Computed properties of NaZnF3 (R3c)

This crystal was derived from NaHgF3 (R3c; itself a constructed crystal) by replacing Hg by Zn.

Method
Structure relaxed by PBEsol in the program GPAW. Relaxed separately: the hybrid HSE06 (VASP) and BLYP+U (VASP; U = 7.5 eV on Zn d).

Computing times, on virtual CPUs of a shared Intel Xeon server
Method | k-points | One run
PBEsol (GPAW) | 5×5×5 | 74 s on 2 CPUs
BLYP+U (VASP) | 5×5×5 | not given
r2SCAN (VASP) | 5×5×5 | not given
B3PW91 (VASP) | 3×3×3 | not given
HSE06 (VASP) | 3×3×3 | not given
One run is the wall time to compute the 10-atom cell from scratch, at fixed geometry with those k-points, plus any analysis of its bands, orbitals and charges, which differs between methods. Semilocal runs correct the energies, forces and stresses of B3PW91 (VASP) and HSE06 (VASP) for a coarse k-mesh, and a single run's time leaves them out.

The HSE06 k-mesh is coarse, which can put its gap about 0.05 eV off.

Structure
The crystal is trigonal (R3c). Its primitive cell in extended XYZ format, in Å:
10
Lattice="2.7445 1.5845 4.6189 -2.7445 1.5845 4.6189 0 -3.1691 4.6189" pbc="T T T"
F -1.153 -1.892 7.663
F -1.063 1.945 7.663
F 2.215 -0.052 7.663
F 1.063 -1.225 5.354
F 0.529 1.532 5.354
F -1.592 -0.308 5.354
Na 0 0 0.24
Na 0 0 7.168
Zn 0 0 11.008
Zn 0 0 4.08

Na has 6 F at 2.27 to 2.43 Å; Zn has 6 F at 2.01 to 2.06 Å.

Properties
Property | Method and value
Band gap (eV) | PBEsol gives 3.69, HSE06 gives 6.21, BLYP+U gives 5.13
Formation energy (eV/atom) | PBEsol gives −2.480, HSE06 gives −2.652
Volume per atom (Å³) | PBEsol gives 12.05, HSE06 gives 12.26, BLYP+U gives 12.12
Bulk modulus (GPa) | PBEsol gives 79
Harmonic-mean electron mass (m_e) | PBEsol gives 0.480, HSE06 gives 0.497, BLYP+U gives 0.493
Shear modulus (GPa) | PBEsol gives 30

In PBEsol the gap is direct; the valence edge is mainly Zn d and F p; the conduction edge is mainly Zn s and F s.

Stability
At 0 K, PBEsol finds no imaginary vibration at the zone centre.